Relaxed structures: BaGe on SiGe(110)

The contact is strained to fit the semiconductor's face, in one or more orientations, and the learned potential PET-MAD chose the terminations. DFT then relaxed each cell, with the semiconductor's middle held.

A periodic cell with two interfaces (Ba8Ge36Si24), relaxed in r2SCAN:
68
Lattice="3.9206 5.5446 0 -3.9206 5.5446 0 1.7175 2.1854 38.2095" pbc="T T T"
Si -1.96 2.772 0
Si 1.96 2.772 0
Ge 0 4.158 0
Ge 0 9.703 0
Si 0 5.545 1.96
Si 3.921 5.545 1.96
Ge -1.96 6.931 1.96
Ge 1.96 6.931 1.96
Si 1.96 2.772 3.921
Ge 0 4.158 3.921
Si 1.96 8.317 3.921
Ge 0 9.703 3.921
Si 0.001 5.535 5.89
Si 3.921 5.558 5.856
Ge -1.954 6.939 5.893
Ge 1.957 6.926 5.864
Si 1.959 8.311 7.807
Ge 0.006 9.719 7.8
Si 1.969 2.773 7.868
Ge 0.005 4.144 7.851
Si 0 5.539 9.81
Ge -1.957 6.923 9.833
Si 0.05 11.008 9.825
Ge 1.838 7.087 9.855
Si 0.624 9.135 11.253
Ge -1.51 8.22 11.93
Ge 0.213 4.446 11.966
Ba 2.887 6.392 12.844
Ge 1.968 9.566 13.214
Ge -0.785 6.298 13.521
Ba 1.157 3.44 15.21
Ge -0.162 6.529 15.897
Ba 1.07 9.954 16.289
Ge 2.362 6.538 16.442
Ge 2.322 4.89 18.505
Ba -0.35 7.048 18.967
Ba 3.518 8.255 19.199
Ge 0.729 10.478 19.691
Ge 0.813 8.814 21.631
Ba 2.136 5.417 22.147
Ge 3.245 9.155 22.209
Ba -1.934 6.653 22.7
Ge 0.411 3.408 24.474
Ge 3.796 6.465 25.047
Ba 0.962 8.873 25.246
Ge -1.661 6.746 26.096
Si -0.035 4.863 26.414
Ge 2.217 5.786 26.879
Si -2.184 7.627 28.307
Si 1.714 7.714 28.41
Ge 3.702 9.047 28.38
Ge -0.42 9.242 28.416
Si -0.232 4.913 30.345
Ge 1.742 11.86 30.333
Si 3.665 4.995 30.409
Ge 1.681 6.373 30.418
Si -2.196 7.708 32.305
Ge -0.258 9.123 32.339
Ge 3.69 9.11 32.327
Si 1.709 7.752 32.359
Si -0.243 4.958 34.289
Ge 1.717 6.344 34.289
Si -0.243 10.502 34.289
Ge 1.717 11.888 34.289
Si -2.203 7.73 36.249
Si 1.717 7.73 36.249
Ge -0.243 9.116 36.249
Ge 3.678 9.116 36.249

A periodic cell with two interfaces (Ba20Ge70Si46), relaxed in r2SCAN:
136
Lattice="3.9206 5.5446 0 -11.7618 5.5446 0 2.9205 -3.7719 38.6299" pbc="T T T"
Si -5.881 2.772 0
Si -1.96 2.772 0
Si 1.96 2.772 0
Ge -7.841 4.158 0
Ge -3.921 4.158 0
Ge 0 4.158 0
Si -5.881 8.317 0
Ge -7.841 9.703 0
Si 0 0 1.96
Ge -1.96 1.386 1.96
Si -7.841 5.545 1.96
Si -3.921 5.545 1.96
Si 0 5.545 1.96
Ge -9.801 6.931 1.96
Ge -5.881 6.931 1.96
Ge -1.96 6.931 1.96
Si -5.881 2.772 3.921
Si -1.96 2.772 3.921
Si 1.96 2.772 3.921
Ge -7.841 4.158 3.921
Ge -3.921 4.158 3.921
Ge 0 4.158 3.921
Si -5.881 8.317 3.921
Ge -7.841 9.703 3.921
Si -7.843 5.613 5.811
Si -0.015 0.021 5.864
Ge -1.987 1.389 5.908
Si -3.874 5.502 5.911
Ge -5.826 6.903 5.854
Ge -1.939 6.92 5.872
Ge -9.831 6.966 5.882
Si -0.01 5.5 5.959
Ge 3.927 4.106 7.749
Ge -7.812 4.222 7.715
Si -5.838 8.361 7.741
Si -5.879 2.829 7.784
Si 1.934 2.778 7.868
Ge -3.883 4.149 7.923
Si -1.953 2.616 7.989
Ge -0.073 4.14 8.005
Si -7.756 5.692 9.6
Ge -2.129 7.025 9.727
Si 0.331 -0.293 9.793
Ge -5.859 7.13 9.77
Ge 1.98 1.464 9.851
Si -4.004 5.557 9.944
Ge -1.879 1.148 9.98
Si -0.144 5.546 10.095
Ge -7.413 3.962 11.228
Si -6.021 9.229 11.264
Ba -3.845 2.869 11.965
Ba -0.114 1.627 12.527
Ge -0.814 5.006 12.473
Ba -8.271 7.003 12.654
Ba -3.892 6.794 12.93
Ge -6.367 4.481 13.496
Si -6.526 9.594 13.545
Ge 1.442 4.855 13.711
Ge -8.43 4.023 14.841
Ge -3.028 1.43 14.946
Ge 1.703 2.748 15.111
Ba -1.127 4.278 15.977
Ba -0.024 -0.01 16.087
Ba -6.784 7.086 16.158
Ba -5.727 2.932 16.32
Ge -8.959 4.214 17.323
Ge -3.889 5.702 17.332
Ge -2.851 1.468 17.429
Ge 1.998 2.943 17.493
Ge 2.624 0.878 18.833
Ge -3.332 3.61 18.87
Ge 1.533 4.98 18.946
Ge -4.268 7.765 18.859
Ba -6.301 4.993 19.714
Ba -1.416 6.339 19.741
Ba -0.42 2.15 19.767
Ba 4.521 3.637 19.752
Ba 2.593 0.83 22.461
Ba -3.324 3.635 22.476
Ba 1.54 4.978 22.457
Ba -4.347 7.756 22.499
Ge -6.294 4.941 23.285
Ge -1.417 6.415 23.29
Ge -0.433 2.171 23.401
Ge 4.459 3.652 23.359
Ge 0.238 0.15 24.839
Ge -5.776 2.934 24.803
Ge -0.791 4.428 24.841
Ge -6.725 6.961 24.835
Ba 2.052 2.816 25.826
Ba -2.833 1.617 25.889
Ba -8.805 4.167 26.088
Ba -3.762 5.699 26.153
Ge -0.47 -0.267 27.335
Ge -6.75 6.231 27.342
Ge -0.85 4.696 27.446
Ge -6.813 3.2 28.546
Si -4.93 1.595 28.676
Ge -2.832 3.106 28.723
Si 3.12 1.741 28.759
Ge 0.933 3.259 28.807
Si -5.088 7.49 28.783
Ge 0.834 -2.04 28.884
Si -0.84 1.643 28.881
Si -6.878 4.415 30.69
Si -2.959 4.519 30.714
Ge -4.974 5.927 30.694
Ge 2.998 0.4 30.781
Si 0.965 4.539 30.832
Ge -0.996 5.934 30.77
Si 0.975 -0.879 30.928
Ge -1.015 0.4 30.905
Si -4.929 1.768 32.741
Si 2.959 1.776 32.747
Ge -6.883 3.152 32.735
Ge -2.997 3.193 32.733
Si -4.902 7.276 32.718
Ge 1.002 -2.396 32.77
Si -1.028 1.824 32.793
Ge 0.975 3.142 32.765
Si 0.96 -1 34.709
Ge -4.921 0.386 34.709
Ge -1 0.386 34.709
Ge 2.92 0.386 34.709
Si -6.881 4.545 34.709
Si -2.96 4.545 34.709
Si 0.96 4.545 34.709
Ge -4.921 5.931 34.709
Ge 0.96 -2.386 36.67
Si -4.921 1.773 36.67
Si -1 1.773 36.67
Si 2.92 1.773 36.67
Ge -6.881 3.159 36.67
Ge -2.96 3.159 36.67
Ge 0.96 3.159 36.67
Si -4.921 7.317 36.67

A periodic cell with two interfaces (Ba18Ge75Si52), relaxed in r2SCAN:
145
Lattice="7.8412 0 0 0 11.0892 0 0.0108 -0.5574 40.8737" pbc="T T T"
Si 1.96 2.772 0
Si 5.881 2.772 0
Ge 0 4.158 0
Ge 3.921 4.158 0
Si 1.96 8.317 0
Si 5.881 8.317 0
Ge 0 9.703 0
Ge 3.921 9.703 0
Si 0 0 1.96
Si 3.921 0 1.96
Ge 1.96 1.386 1.96
Ge 5.881 1.386 1.96
Si 0 5.545 1.96
Si 3.921 5.545 1.96
Ge 1.96 6.931 1.96
Ge 5.881 6.931 1.96
Si 1.96 2.772 3.921
Si 5.881 2.772 3.921
Ge 3.921 4.158 3.921
Ge 7.841 4.158 3.921
Si 1.96 8.317 3.921
Si 5.881 8.317 3.921
Ge 3.921 9.703 3.921
Ge 7.841 9.703 3.921
Si 3.92 0.002 5.872
Si 7.839 -0.013 5.894
Ge 1.955 1.396 5.884
Ge 5.884 1.396 5.892
Si 3.924 5.537 5.901
Si 7.832 5.554 5.878
Ge 1.962 6.913 5.875
Ge 5.874 6.928 5.886
Si 1.943 2.843 7.812
Si 5.889 2.806 7.848
Ge 0.002 9.631 7.828
Ge 3.911 9.66 7.786
Ge 3.932 4.195 7.912
Ge 7.827 4.227 7.873
Si 1.973 8.257 7.856
Si 5.863 8.27 7.882
Si 3.882 0.01 9.665
Si 7.832 -0.03 9.732
Ge 5.868 1.309 9.705
Ge 1.935 1.378 9.668
Si 7.839 5.61 9.875
Ge 1.998 6.931 9.886
Si 3.927 5.484 9.985
Ge 5.864 6.983 9.951
Ge 7.804 4.011 11.655
Si 2.033 8.499 11.709
Si 1.851 2.517 11.764
Si 5.919 2.527 11.75
Si 5.74 8.596 11.808
Ge 0.082 9.876 11.823
Ge 3.843 10.079 11.772
Ge 3.944 3.914 11.919
Ge 1.079 0.675 13.331
Ge 2.367 7.54 13.848
Ge 4.794 7.5 13.768
Ge 6.638 1.728 13.974
Ge 7.049 4.264 14.001
Ge 4.662 5.039 14.11
Ba 4.237 10.65 14.949
Ba 1.991 3.365 15.09
Ba 7.427 7.072 15.424
Ba 0.588 -0.203 16.475
Ba 5.926 3.359 16.808
Ba 3.49 6.966 16.759
Ge 3.241 1.471 17.903
Ge 5.962 8.927 18.011
Ge 0.765 5.177 18.098
Ge 3.447 9.916 18.477
Ge 0.845 2.516 18.576
Ge 6.185 6.25 18.669
Ba 5.988 0.611 20.031
Ba 3.413 4.312 20.05
Ba 0.831 8.058 20.085
Ba 2.265 0.705 21.174
Ba 4.91 8.181 21.249
Ba 7.561 4.469 21.253
Ge 4.757 2.507 22.661
Ge 2.268 6.298 22.749
Ge 7.468 9.931 22.725
Ge 4.886 -0.148 23.222
Ge 2.387 3.594 23.246
Ge 7.733 7.357 23.403
Ba 5.098 5.428 24.347
Ba 7.579 1.744 24.361
Ba 2.353 9.124 24.985
Ba 3.582 1.7 26.023
Ba 6.265 9.312 26.003
Ba 1.435 5.537 26.193
Ge 6.706 3.765 26.78
Ge 4.347 4.533 27.216
Ge 6.409 1.221 27.257
Ge 4.221 7.027 27.344
Ge 0.884 0.261 27.428
Ge 0.253 9.186 28.895
Ge 3.983 9.724 28.893
Si 2.418 7.861 28.974
Si 1.7 2.011 29.106
Ge 7.712 3.603 29.135
Si 5.717 8.021 29.078
Ge 3.808 3.323 29.251
Si 5.872 2.098 29.385
Si 3.91 4.944 31.042
Si 0.032 5.127 30.974
Ge 5.851 6.437 30.95
Ge 2.05 6.451 30.954
Si 0.064 10.38 31.073
Si 3.896 10.589 31.113
Ge 5.942 0.684 31.237
Ge 1.906 0.819 31.168
Ge 3.952 3.591 33.028
Ge 0.014 3.701 32.976
Si 1.997 7.719 33.017
Si 5.855 7.729 33.002
Ge 0.016 9.052 33.041
Ge 3.911 9.143 33.022
Si 5.947 2.227 33.058
Si 1.938 2.269 33.052
Ge 1.962 0.837 34.987
Ge 5.908 0.833 35.005
Si 3.94 4.97 34.996
Si 7.849 5.004 34.991
Ge 1.985 6.356 34.991
Ge 5.882 6.373 34.987
Si 0.014 10.513 34.974
Si 3.933 10.539 34.98
Si 1.971 2.215 36.953
Si 5.892 2.215 36.953
Ge 0.011 3.601 36.953
Ge 3.931 3.601 36.953
Si 1.971 7.76 36.953
Si 5.892 7.76 36.953
Ge 0.011 9.146 36.953
Ge 3.931 9.146 36.953
Ge 1.971 0.829 38.913
Ge 5.892 0.829 38.913
Si 0.011 4.987 38.913
Si 3.931 4.987 38.913
Ge 1.971 6.373 38.913
Ge 5.892 6.373 38.913
Si 0.011 10.532 38.913
Si 3.931 10.532 38.913
